Relaxed crystal structures

Ni8PdS8 (Fm-3m), relaxed in r2SCAN:
{"group": "Fm-3m", "cell": {"a": 10.12}, "sites": [["Ni", "32f", 0.3719, 0.3719, 0.3719], ["Pd", "4a", 0, 0, 0], ["S", "8c", 0.25, 0.25, 0.25], ["S", "24e", 0.2515, 0, 0]]}

Ni5CoS8 (F-43m), relaxed in r2SCAN:
{"group": "F-43m", "cell": {"a": 9.465}, "sites": [["Ni", "4a", 0, 0, 0], ["Ni", "16e", 0.6253, 0.6253, 0.6253], ["Co", "4c", 0.25, 0.25, 0.25], ["S", "16e", 0.383, 0.383, 0.383], ["S", "16e", 0.8669, 0.8669, 0.8669]]}

Ni5CoS8 (R-3m), relaxed in r2SCAN:
{"group": "R-3m", "cell": {"a": 6.636, "c": 16.143}, "sites": [["Co", "3a", 0, 0, 0], ["Ni", "9d", 0.5, 0, 0.5], ["Ni", "6c", 0, 0, 0.3756], ["S", "6c", 0, 0, 0.2422], ["S", "18h", 0.1543, 0.8457, 0.0852]]}

Ni4As3SeS4 (R3), relaxed in r2SCAN:
{"group": "R3", "cell": {"a": 8.118, "c": 9.862}, "sites": [["Ni", "3a", 0, 0, 0], ["Ni", "9b", 0.0087, 0.509, 0.995], ["As", "9b", 0.0124, 0.2547, 0.8686], ["Se", "3a", 0, 0, 0.6091], ["S", "3a", 0, 0, 0.3806], ["S", "9b", 0.0931, 0.6815, 0.7907]]}
